Crystal record: Al4NiZn3 (P4/mmm)

This crystal was derived from Mg4NiZn3 (P4/mmm; itself a constructed crystal) by replacing Mg by Al.

How was it computed?
Our DFT code relaxed the cell in r2SCAN, with our DFT code's soft PAW datasets, plane waves to 500 eV, Gaussian smearing of 0.1 eV. A copy was also relaxed with PBEsol (our DFT code), the machine-learned potential SevenNet-l3i5 and BEEF-vdW (VASP).

Computing times, on virtual CPUs of a shared Intel Xeon server
Method | k-points | One run
r2SCAN (our DFT code) | 11×11×3 | 69 s on 1 CPU
r2SCAN (GPAW) | 11×11×3 | not given
PBEsol (our DFT code) | 11×11×3 | 36 s on 1 CPU
BEEF-vdW (VASP) | 11×11×3 | not given
r2SCAN+rVV10 (our DFT code) | 11×11×3 | 61 s on 1 CPU
HSE06 (our DFT code) | 9×9×3 | 83 s on 4 CPUs
SevenNet-l3i5 | n/a | 1 s on 1 CPU
PBEsol+DMFT (w2dynamics) | 12×12×2 | not given
One run is the wall time to compute the 8-atom cell from scratch, at fixed geometry with those k-points, plus any analysis of its bands, orbitals and charges, which differs between methods. DMFT's k-points and times are for primitive cells, which can have fewer atoms, and one run covers its bands and all the iterations of its loop.

The cell's proportions changed by 32% as it relaxed. A machine-learned potential finds that this structure, once disturbed, distorts and gains at least 14 meV per atom. The properties listed below are for a state with no moment on Ni. BEEF-vdW is a GGA with nonlocal correlation for dispersion forces, fitted with surface chemistry in mind. The density of states is a broadened average over interpolated bands, and can be 20% or more from the value at the Fermi level itself.

Where are the atoms?
{"space_group": "P4/mmm (No. 123)", "abc_angstrom": [2.757, 2.757, 15.223], "angles": [90, 90, 90], "sites": [["Al", "2g", 0, 0, 0.101], ["Al", "2g", 0, 0, 0.3675], ["Ni", "1c", 0.5, 0.5, 0], ["Zn", "1d", 0.5, 0.5, 0.5], ["Zn", "2h", 0.5, 0.5, 0.2345]]}

What does the calculation predict?
Property | r2SCAN | PBEsol | SevenNet-l3i5 | BEEF-vdW
Formation energy (eV/atom) | −0.115 | −0.127 | −0.186 | −0.117
Volume per atom (Å³) | 14.46 | 14.45 | 14.99 | 15.18
Bulk modulus (GPa) | n/a | n/a | 95 | n/a
Density of states at E_F (states/eV per atom) | 0.36 | 0.38 | n/a | 0.38
Highest phonon at Γ (cm⁻¹) | n/a | 284 | 319 | n/a

It has no band gap in r2SCAN. It has none in HSE06 either. Dynamical mean-field theory (PBEsol+DMFT in w2dynamics; U = 8.5 eV and J = 0.93 eV on Ni d) describes the paramagnet at 600 K. Such results depend on U and J. The paramagnet is a Fermi liquid. It has a mass enhancement of 1.0 and no large unscreened d moment.

What is known of its stability?
At 0 K, SevenNet-l3i5 finds no imaginary vibration in a supercell of 32 atoms.